Relaxed crystal structures

Ta4SnAs5 (R-3m), relaxed in r2SCAN+rVV10:
{"group": "R-3m", "cell": {"a": 3.468, "c": 53.816}, "sites": [["Ta", "6c", 0, 0, 0.0715], ["Ta", "6c", 0, 0, 0.1343], ["Sn", "3a", 0, 0, 0], ["As", "3b", 0, 0, 0.5], ["As", "6c", 0, 0, 0.3745], ["As", "6c", 0, 0, 0.4368]]}

Ta4SnAs5 (Pmm2), relaxed in r2SCAN+rVV10:
{"group": "Pmm2", "cell": {"a": 3.424, "b": 3.483, "c": 15.455}, "sites": [["Ta", "1a", 0, 0, 0], ["As", "1b", 0, 0.5, 0.1251], ["Ta", "1c", 0.5, 0, 0.1874], ["As", "1a", 0, 0, 0.3139], ["Ta", "1d", 0.5, 0.5, 0.3759], ["As", "1c", 0.5, 0, 0.5023], ["Ta", "1b", 0, 0.5, 0.5638], ["As", "1d", 0.5, 0.5, 0.6917], ["Sn", "1a", 0, 0, 0.7824], ["As", "1d", 0.5, 0.5, 0.933]]}

Ta4SnAs5 (Cm), relaxed in r2SCAN+rVV10:
{"group": "Cm", "cell": {"a": 9.273, "b": 3.453, "c": 11.395, "beta": 98.95}, "sites": [["Ta", "2a", 0.9463, 0, 0.1143], ["Ta", "2a", 0.0541, 0, 0.8836], ["Ta", "2a", 0.6861, 0, 0.2957], ["Ta", "2a", 0.319, 0, 0.7035], ["As", "2a", 0.6511, 0, 0.0614], ["As", "2a", 0.3487, 0, 0.9369], ["As", "2a", 0.3997, 0, 0.2774], ["As", "2a", 0.6061, 0, 0.7224], ["As", "2a", 0.1547, 0, 0.4693], ["Sn", "2a", 0.8898, 0, 0.5187]]}

Ta4SnAs5 (C2/m), relaxed in r2SCAN+rVV10:
{"group": "C2/m", "cell": {"a": 9.145, "b": 3.389, "c": 95.762, "beta": 90.17}, "sites": [["Ta", "4i", 0.0764, 0, 0.0139], ["Ta", "4i", 0.5135, 0, 0.0571], ["Ta", "4i", 0.666, 0, 0.0849], ["Ta", "4i", 0.1022, 0, 0.1282], ["Ta", "4i", 0.2549, 0, 0.1555], ["Ta", "4i", 0.5572, 0, 0.1774], ["Ta", "4i", 0.8455, 0, 0.2014], ["Ta", "4i", 0.1357, 0, 0.2246], ["Ta", "4i", 0.4258, 0, 0.248], ["Ta", "4i", 0.7158, 0, 0.2713], ["Ta", "4i", 1.0059, 0, 0.2947], ["Ta", "4i", 0.2959, 0, 0.318], ["Ta", "4i", 0.5861, 0, 0.3414], ["Ta", "4i", 0.8757, 0, 0.3645], ["Ta", "4i", 0.1655, 0, 0.3886], ["Ta", "4i", 0.457, 0, 0.4102], ["As", "4i", 0.3612, 0, 0.0075], ["As", "4i", 0.6658, 0, 0.0335], ["As", "4i", 0.9242, 0, 0.0375], ["As", "4i", 0.2285, 0, 0.0635], ["As", "4i", 0.951, 0, 0.0785], ["As", "4i", 0.2551, 0, 0.1046], ["As", "4i", 0.5147, 0, 0.1085], ["As", "4i", 0.8164, 0, 0.1342], ["As", "4i", 0.5397, 0, 0.1495], ["As", "4i", 0.8409, 0, 0.1745], ["As", "4i", 0.1294, 0, 0.1972], ["As", "4i", 0.4201, 0, 0.2208], ["As", "4i", 0.7102, 0, 0.2441], ["As", "4i", 1.0004, 0, 0.2674], ["As", "4i", 0.2906, 0, 0.2908], ["As", "4i", 0.5806, 0, 0.3142], ["As", "4i", 0.8707, 0, 0.3374], ["As", "4i", 0.1606, 0, 0.361], ["As", "4i", 0.4492, 0, 0.3838], ["As", "4i", 0.7395, 0, 0.4089], ["Sn", "4i", 0.0459, 0, 0.4334], ["Sn", "4i", 0.3174, 0, 0.4501], ["Sn", "4i", 0.5875, 0, 0.4712], ["Sn", "4i", 0.8691, 0, 0.4903]]}

Ta4SnAs5 (C2/m), relaxed in r2SCAN+rVV10:
{"group": "C2/m", "cell": {"a": 9.113, "b": 3.392, "c": 97.842, "beta": 92}, "sites": [["Ta", "4i", 0.0809, 0, 0.0136], ["Ta", "4i", 0.5326, 0, 0.056], ["Ta", "4i", 0.6942, 0, 0.0832], ["Ta", "4i", 0.1425, 0, 0.1258], ["Ta", "4i", 0.4344, 0, 0.149], ["Ta", "4i", 0.7307, 0, 0.1721], ["Ta", "4i", 1.0278, 0, 0.1949], ["Ta", "4i", 0.3255, 0, 0.2178], ["Ta", "4i", 0.6233, 0, 0.2407], ["Ta", "4i", 0.9213, 0, 0.2636], ["Ta", "4i", 0.2192, 0, 0.2864], ["Ta", "4i", 0.5172, 0, 0.3093], ["Ta", "4i", 0.815, 0, 0.3322], ["Ta", "4i", 1.113, 0, 0.355], ["Ta", "4i", 0.4109, 0, 0.3782], ["Ta", "4i", 0.7192, 0, 0.4001], ["As", "4i", 0.3635, 0, 0.0073], ["As", "4i", 0.6768, 0, 0.0329], ["As", "4i", 0.9368, 0, 0.0368], ["As", "4i", 0.25, 0, 0.0623], ["As", "4i", 0.9771, 0, 0.077], ["As", "4i", 0.2907, 0, 0.1025], ["As", "4i", 0.5521, 0, 0.1065], ["As", "4i", 0.8619, 0, 0.1301], ["As", "4i", 0.1532, 0, 0.1529], ["As", "4i", 0.4477, 0, 0.1758], ["As", "4i", 0.7445, 0, 0.1987], ["As", "4i", 1.042, 0, 0.2216], ["As", "4i", 0.3398, 0, 0.2445], ["As", "4i", 0.6377, 0, 0.2674], ["As", "4i", 0.9357, 0, 0.2902], ["As", "4i", 0.2336, 0, 0.3131], ["As", "4i", 0.5315, 0, 0.336], ["As", "4i", 0.8293, 0, 0.3589], ["As", "4i", 1.1282, 0, 0.3817], ["As", "4i", 0.4269, 0, 0.4051], ["Sn", "4i", 0.6928, 0, 0.429], ["Sn", "4i", 0.9829, 0, 0.4442], ["Sn", "4i", 0.0851, 0, 0.4724], ["Sn", "4i", 0.3754, 0, 0.4889]]}

Ta4SnAs5 (C2/m), relaxed in r2SCAN+rVV10:
{"group": "C2/m", "cell": {"a": 9.128, "b": 3.404, "c": 96.746, "beta": 96.29}, "sites": [["Ta", "4i", 0.7426, 0, 0.0215], ["Ta", "4i", 0.9261, 0, 0.0492], ["Ta", "4i", 0.4106, 0, 0.0923], ["Ta", "4i", 0.5936, 0, 0.1194], ["Ta", "4i", 0.9205, 0, 0.1412], ["Ta", "4i", 0.2356, 0, 0.1651], ["Ta", "4i", 0.5517, 0, 0.1881], ["Ta", "4i", 0.868, 0, 0.2114], ["Ta", "4i", 0.1841, 0, 0.2346], ["Ta", "4i", 0.5003, 0, 0.2578], ["Ta", "4i", 0.8164, 0, 0.2811], ["Ta", "4i", 1.1325, 0, 0.3043], ["Ta", "4i", 0.4485, 0, 0.3276], ["Ta", "4i", 0.7641, 0, 0.3507], ["Ta", "4i", 1.0789, 0, 0.3743], ["Ta", "4i", 0.3941, 0, 0.3971], ["As", "4i", 0.1315, 0, 0.002], ["As", "4i", 0.4647, 0, 0.0279], ["As", "4i", 0.204, 0, 0.0428], ["As", "4i", 0.537, 0, 0.0687], ["As", "4i", 0.8011, 0, 0.0726], ["As", "4i", 0.1313, 0, 0.0982], ["As", "4i", 0.8716, 0, 0.1134], ["As", "4i", 0.201, 0, 0.1382], ["As", "4i", 0.515, 0, 0.1609], ["As", "4i", 0.832, 0, 0.1843], ["As", "4i", 0.1481, 0, 0.2075], ["As", "4i", 0.4645, 0, 0.2307], ["As", "4i", 0.7807, 0, 0.2539], ["As", "4i", 1.0969, 0, 0.2772], ["As", "4i", 0.413, 0, 0.3004], ["As", "4i", 0.7288, 0, 0.3236], ["As", "4i", 1.0444, 0, 0.347], ["As", "4i", 0.3571, 0, 0.37], ["As", "4i", 0.6709, 0, 0.3939], ["As", "4i", 0.9884, 0, 0.4167], ["Sn", "4i", 0.2808, 0, 0.4265], ["Sn", "4i", 0.767, 0, 0.4528], ["Sn", "4i", 0.0559, 0, 0.47], ["Sn", "4i", 0.352, 0, 0.4901]]}

Ta4SnAs5 (Cm), relaxed in r2SCAN+rVV10:
{"group": "Cm", "cell": {"a": 9.129, "b": 3.401, "c": 96.797, "beta": 96.16}, "sites": [["Ta", "2a", 0.7426, 0, 0.0215], ["Ta", "2a", 0.9256, 0, 0.0492], ["Ta", "2a", 0.4092, 0, 0.0922], ["Ta", "2a", 0.5917, 0, 0.1194], ["Ta", "2a", 0.918, 0, 0.1411], ["Ta", "2a", 0.2327, 0, 0.165], ["Ta", "2a", 0.5483, 0, 0.188], ["Ta", "2a", 0.8641, 0, 0.2113], ["Ta", "2a", 0.1797, 0, 0.2345], ["Ta", "2a", 0.4954, 0, 0.2577], ["Ta", "2a", 0.811, 0, 0.2809], ["Ta", "2a", 0.1267, 0, 0.3041], ["Ta", "2a", 0.4424, 0, 0.3273], ["Ta", "2a", 0.7581, 0, 0.3506], ["Ta", "2a", 0.0739, 0, 0.3738], ["Ta", "2a", 0.3897, 0, 0.397], ["Ta", "2a", 0.7055, 0, 0.4202], ["Ta", "2a", 0.0213, 0, 0.4434], ["Ta", "2a", 0.3371, 0, 0.4666], ["Ta", "2a", 0.653, 0, 0.4898], ["Ta", "2a", 0.9688, 0, 0.5131], ["Ta", "2a", 0.2846, 0, 0.5363], ["Ta", "2a", 0.6004, 0, 0.5595], ["Ta", "2a", 0.9161, 0, 0.5827], ["Ta", "2a", 0.2317, 0, 0.606], ["Ta", "2a", 0.5467, 0, 0.6291], ["Ta", "2a", 0.8609, 0, 0.6527], ["Ta", "2a", 0.1753, 0, 0.6755], ["Ta", "2a", 0.4078, 0, 0.8804], ["Ta", "2a", 0.591, 0, 0.9079], ["Ta", "2a", 0.075, 0, 0.9509], ["Ta", "2a", 0.2582, 0, 0.9785], ["As", "2a", 0.132, 0, 0.002], ["As", "2a", 0.4646, 0, 0.0279], ["As", "2a", 0.2036, 0, 0.0428], ["As", "2a", 0.5361, 0, 0.0687], ["As", "2a", 0.8002, 0, 0.0726], ["As", "2a", 0.1298, 0, 0.0982], ["As", "2a", 0.8699, 0, 0.1134], ["As", "2a", 0.1987, 0, 0.1382], ["As", "2a", 0.5122, 0, 0.1608], ["As", "2a", 0.8287, 0, 0.1842], ["As", "2a", 0.1443, 0, 0.2074], ["As", "2a", 0.4602, 0, 0.2306], ["As", "2a", 0.7759, 0, 0.2538], ["As", "2a", 0.0916, 0, 0.277], ["As", "2a", 0.4073, 0, 0.3003], ["As", "2a", 0.723, 0, 0.3235], ["As", "2a", 0.0388, 0, 0.3467], ["As", "2a", 0.3546, 0, 0.3699], ["As", "2a", 0.6704, 0, 0.3931], ["As", "2a", 0.9862, 0, 0.4163], ["As", "2a", 0.302, 0, 0.4395], ["As", "2a", 0.6178, 0, 0.4628], ["As", "2a", 0.9336, 0, 0.486], ["As", "2a", 0.2494, 0, 0.5092], ["As", "2a", 0.5652, 0, 0.5324], ["As", "2a", 0.881, 0, 0.5556], ["As", "2a", 0.1967, 0, 0.5788], ["As", "2a", 0.512, 0, 0.602], ["As", "2a", 0.827, 0, 0.6254], ["As", "2a", 0.1392, 0, 0.6484], ["As", "2a", 0.4521, 0, 0.6723], ["As", "2a", 0.7691, 0, 0.6951], ["As", "2a", 0.8006, 0, 0.8616], ["As", "2a", 0.1312, 0, 0.8865], ["As", "2a", 0.869, 0, 0.9017], ["As", "2a", 0.2016, 0, 0.9274], ["As", "2a", 0.4646, 0, 0.9314], ["As", "2a", 0.7973, 0, 0.9573], ["As", "2a", 0.5361, 0, 0.9722], ["As", "2a", 0.8691, 0, 0.998], ["Sn", "2a", 0.0611, 0, 0.7049], ["Sn", "2a", 0.5519, 0, 0.7312], ["Sn", "2a", 0.8406, 0, 0.7483], ["Sn", "2a", 0.1391, 0, 0.7685], ["Sn", "2a", 0.4316, 0, 0.7882], ["Sn", "2a", 0.7325, 0, 0.8083], ["Sn", "2a", 0.02, 0, 0.8257], ["Sn", "2a", 0.5132, 0, 0.8517]]}

Ta4SnAs5 (Cm), relaxed in r2SCAN+rVV10:
{"group": "Cm", "cell": {"a": 9.258, "b": 3.429, "c": 92.328, "beta": 92.76}, "sites": [["Ta", "2a", 0.0852, 0, 0.014], ["Ta", "2a", 0.3972, 0, 0.0367], ["Ta", "2a", 0.6962, 0, 0.0615], ["Ta", "2a", 0.9962, 0, 0.0855], ["Ta", "2a", 0.2965, 0, 0.1097], ["Ta", "2a", 0.5967, 0, 0.1338], ["Ta", "2a", 0.897, 0, 0.1579], ["Ta", "2a", 0.1973, 0, 0.1821], ["Ta", "2a", 0.4977, 0, 0.2062], ["Ta", "2a", 0.7981, 0, 0.2303], ["Ta", "2a", 0.0986, 0, 0.2544], ["Ta", "2a", 0.3992, 0, 0.2786], ["Ta", "2a", 0.6997, 0, 0.3027], ["Ta", "2a", 0.0004, 0, 0.3269], ["Ta", "2a", 0.3004, 0, 0.3509], ["Ta", "2a", 0.5999, 0, 0.3755], ["Ta", "2a", 0.8974, 0, 0.399], ["Ta", "2a", 0.3725, 0, 0.4486], ["Ta", "2a", 0.5404, 0, 0.476], ["Ta", "2a", 0.0241, 0, 0.5255], ["Ta", "2a", 0.192, 0, 0.5529], ["Ta", "2a", 0.6744, 0, 0.6024], ["Ta", "2a", 0.8423, 0, 0.6298], ["Ta", "2a", 0.3248, 0, 0.6793], ["Ta", "2a", 0.4928, 0, 0.7067], ["Ta", "2a", 0.9753, 0, 0.7562], ["Ta", "2a", 0.1433, 0, 0.7836], ["Ta", "2a", 0.6258, 0, 0.8331], ["Ta", "2a", 0.7938, 0, 0.8604], ["Ta", "2a", 0.2761, 0, 0.9099], ["Ta", "2a", 0.4442, 0, 0.9373], ["Ta", "2a", 0.9209, 0, 0.9866], ["As", "2a", 0.3677, 0, 0.008], ["As", "2a", 0.6803, 0, 0.0336], ["As", "2a", 0.9787, 0, 0.0572], ["As", "2a", 0.2796, 0, 0.0815], ["As", "2a", 0.5797, 0, 0.1056], ["As", "2a", 0.8801, 0, 0.1297], ["As", "2a", 0.1804, 0, 0.1539], ["As", "2a", 0.4808, 0, 0.178], ["As", "2a", 0.7812, 0, 0.2021], ["As", "2a", 0.0816, 0, 0.2263], ["As", "2a", 0.3821, 0, 0.2504], ["As", "2a", 0.6826, 0, 0.2745], ["As", "2a", 0.9831, 0, 0.2987], ["As", "2a", 0.2836, 0, 0.3228], ["As", "2a", 0.5832, 0, 0.347], ["As", "2a", 0.8805, 0, 0.3709], ["As", "2a", 0.1776, 0, 0.3959], ["As", "2a", 0.469, 0, 0.4202], ["As", "2a", 0.1185, 0, 0.4971], ["As", "2a", 0.7694, 0, 0.574], ["As", "2a", 0.4198, 0, 0.6509], ["As", "2a", 0.0702, 0, 0.7278], ["As", "2a", 0.7207, 0, 0.8047], ["As", "2a", 0.3712, 0, 0.8816], ["As", "2a", 0.0223, 0, 0.9585], ["As", "2a", 0.0894, 0, 0.454], ["As", "2a", 0.7414, 0, 0.5309], ["As", "2a", 0.3918, 0, 0.6078], ["As", "2a", 0.0422, 0, 0.6847], ["As", "2a", 0.6927, 0, 0.7616], ["As", "2a", 0.3432, 0, 0.8384], ["As", "2a", 0.9935, 0, 0.9153], ["As", "2a", 0.6368, 0, 0.9918], ["As", "2a", 0.8216, 0, 0.4706], ["As", "2a", 0.4733, 0, 0.5476], ["As", "2a", 0.1236, 0, 0.6245], ["As", "2a", 0.774, 0, 0.7013], ["As", "2a", 0.4246, 0, 0.7782], ["As", "2a", 0.075, 0, 0.8551], ["As", "2a", 0.7256, 0, 0.932], ["Sn", "2a", 0.7445, 0, 0.4268], ["Sn", "2a", 0.3953, 0, 0.5036], ["Sn", "2a", 0.0461, 0, 0.5805], ["Sn", "2a", 0.6964, 0, 0.6574], ["Sn", "2a", 0.3469, 0, 0.7343], ["Sn", "2a", 0.9974, 0, 0.8112], ["Sn", "2a", 0.6479, 0, 0.888], ["Sn", "2a", 0.2972, 0, 0.9644]]}

Ta2SnAs3 (Cm), relaxed in r2SCAN+rVV10:
{"group": "Cm", "cell": {"a": 9.443, "b": 3.45, "c": 7.938, "beta": 117.72}, "sites": [["Ta", "2a", 0.148, 0, 0.182], ["Ta", "2a", 0.8532, 0, 0.8269], ["As", "2a", 0.4058, 0, 0.1154], ["As", "2a", 0.5948, 0, 0.8951], ["As", "2a", 0.822, 0, 0.4608], ["Sn", "2a", 0.125, 0, 0.5387]]}

Ta4SnAs5 (P1), relaxed in r2SCAN+rVV10:
{"group": "P1", "cell": {"a": 4.871, "b": 4.872, "c": 96.837, "alpha": 95.84, "beta": 95.7, "gamma": 40.86}, "sites": [["Ta", "1a", 0.7426, 0.7426, 0.0215], ["Ta", "1a", 0.9226, 0.9285, 0.0492], ["Ta", "1a", 0.4017, 0.4165, 0.0922], ["Ta", "1a", 0.5813, 0.6018, 0.1194], ["Ta", "1a", 0.9052, 0.9302, 0.1411], ["Ta", "1a", 0.2172, 0.2472, 0.165], ["Ta", "1a", 0.5303, 0.5651, 0.188], ["Ta", "1a", 0.8436, 0.8832, 0.2112], ["Ta", "1a", 0.1567, 0.2011, 0.2344], ["Ta", "1a", 0.47, 0.5191, 0.2576], ["Ta", "1a", 0.7832, 0.8371, 0.2808], ["Ta", "1a", 0.0965, 0.1551, 0.304], ["Ta", "1a", 0.4098, 0.4731, 0.3272], ["Ta", "1a", 0.7231, 0.7912, 0.3504], ["Ta", "1a", 0.0365, 0.1093, 0.3737], ["Ta", "1a", 0.3498, 0.4273, 0.3969], ["Ta", "1a", 0.6632, 0.7454, 0.4201], ["Ta", "1a", -0.0233, 0.0636, 0.4433], ["Ta", "1a", 0.2901, 0.3817, 0.4665], ["Ta", "1a", 0.6035, 0.6998, 0.4897], ["Ta", "1a", 0.917, 1.0179, 0.5129], ["Ta", "1a", 0.2305, 0.3361, 0.5361], ["Ta", "1a", 0.5439, 0.6543, 0.5593], ["Ta", "1a", 0.8573, 0.9724, 0.5825], ["Ta", "1a", 0.1705, 0.2904, 0.6058], ["Ta", "1a", 0.4834, 0.6079, 0.6289], ["Ta", "1a", 0.795, 0.9248, 0.6524], ["Ta", "1a", 0.1068, 0.2426, 0.6752], ["Ta", "1a", 0.4229, 0.3931, 0.8805], ["Ta", "1a", 0.6033, 0.5794, 0.908], ["Ta", "1a", 0.0826, 0.0678, 0.9509], ["Ta", "1a", 0.2629, 0.254, 0.9786], ["As", "1a", 0.1341, 0.13, 0.002], ["As", "1a", 0.4638, 0.4653, 0.0279], ["As", "1a", 0.2014, 0.2058, 0.0428], ["As", "1a", 0.5311, 0.541, 0.0687], ["As", "1a", 0.7947, 0.8055, 0.0726], ["As", "1a", 0.1217, 0.1377, 0.0982], ["As", "1a", 0.8602, 0.8794, 0.1133], ["As", "1a", 0.1862, 0.2106, 0.1382], ["As", "1a", 0.4971, 0.5263, 0.1608], ["As", "1a", 0.8111, 0.8451, 0.1842], ["As", "1a", 0.1242, 0.1631, 0.2073], ["As", "1a", 0.4376, 0.4812, 0.2306], ["As", "1a", 0.7509, 0.7993, 0.2538], ["As", "1a", 0.0642, 0.1174, 0.277], ["As", "1a", 0.3775, 0.4354, 0.3002], ["As", "1a", 0.6908, 0.7534, 0.3234], ["As", "1a", 0.0041, 0.0715, 0.3466], ["As", "1a", 0.3175, 0.3896, 0.3698], ["As", "1a", 0.6309, 0.7077, 0.393], ["As", "1a", 0.9443, 1.0258, 0.4162], ["As", "1a", 0.2577, 0.3439, 0.4394], ["As", "1a", 0.5712, 0.662, 0.4626], ["As", "1a", 0.8846, 0.9801, 0.4858], ["As", "1a", 0.198, 0.2982, 0.509], ["As", "1a", 0.5115, 0.6164, 0.5322], ["As", "1a", 0.8249, 0.9345, 0.5554], ["As", "1a", 0.1383, 0.2526, 0.5787], ["As", "1a", 0.4513, 0.5704, 0.6018], ["As", "1a", 0.764, 0.8878, 0.6252], ["As", "1a", 0.074, 0.2024, 0.6482], ["As", "1a", 0.3843, 0.5186, 0.6721], ["As", "1a", 0.6995, 0.8356, 0.6948], ["As", "1a", 0.8169, 0.7859, 0.8617], ["As", "1a", 0.1458, 0.1173, 0.8866], ["As", "1a", 0.8819, 0.8567, 0.9017], ["As", "1a", 0.2118, 0.1921, 0.9275], ["As", "1a", 0.4742, 0.4554, 0.9315], ["As", "1a", 0.8041, 0.7908, 0.9573], ["As", "1a", 0.5415, 0.5311, 0.9722], ["As", "1a", 0.8716, 0.8668, 0.998], ["Sn", "1a", -0.0055, 0.1243, 0.7046], ["Sn", "1a", 0.5326, 0.5863, 0.7311], ["Sn", "1a", 0.7816, -0.0858, 0.7483], ["Sn", "1a", 0.1649, 0.1154, 0.7686], ["Sn", "1a", 0.3893, 0.4764, 0.7882], ["Sn", "1a", 0.76, 0.7006, 0.8083], ["Sn", "1a", 0.0055, 0.0281, 0.8257], ["Sn", "1a", 0.5273, 0.5013, 0.8518]]}

Ta4SnAs5 (C2/m), relaxed in r2SCAN+rVV10:
{"group": "C2/m", "cell": {"a": 9.128, "b": 3.419, "c": 48.392, "beta": 94.83}, "sites": [["Ta", "4i", 0.0346, 0, 0.2709], ["Ta", "4i", 0.0386, 0, 0.5903], ["Ta", "4i", 0.2289, 0, 0.1266], ["Ta", "4i", 0.2653, 0, 0.4568], ["Ta", "4i", 0.2743, 0, 0.7766], ["Ta", "4i", 0.3441, 0, 0.3168], ["Ta", "4i", 0.4057, 0, 0.1798], ["Ta", "4i", 0.3469, 0, 0.6368], ["Sn", "4i", 0.151, 0, 0.0162], ["Sn", "4i", 0.3435, 0, 0.0685], ["As", "4i", -0.0075, 0, 0.7826], ["As", "4i", 0.0658, 0, 0.6445], ["As", "4i", 0.0521, 0, 0.8633], ["As", "4i", 0.1322, 0, 0.504], ["As", "4i", 0.2409, 0, 0.4019], ["As", "4i", 0.3156, 0, 0.2626], ["As", "4i", 0.314, 0, 0.8315], ["As", "4i", 0.3743, 0, 0.6908], ["As", "4i", 0.3641, 0, 0.9115], ["As", "4i", 0.456, 0, 0.5519]]}
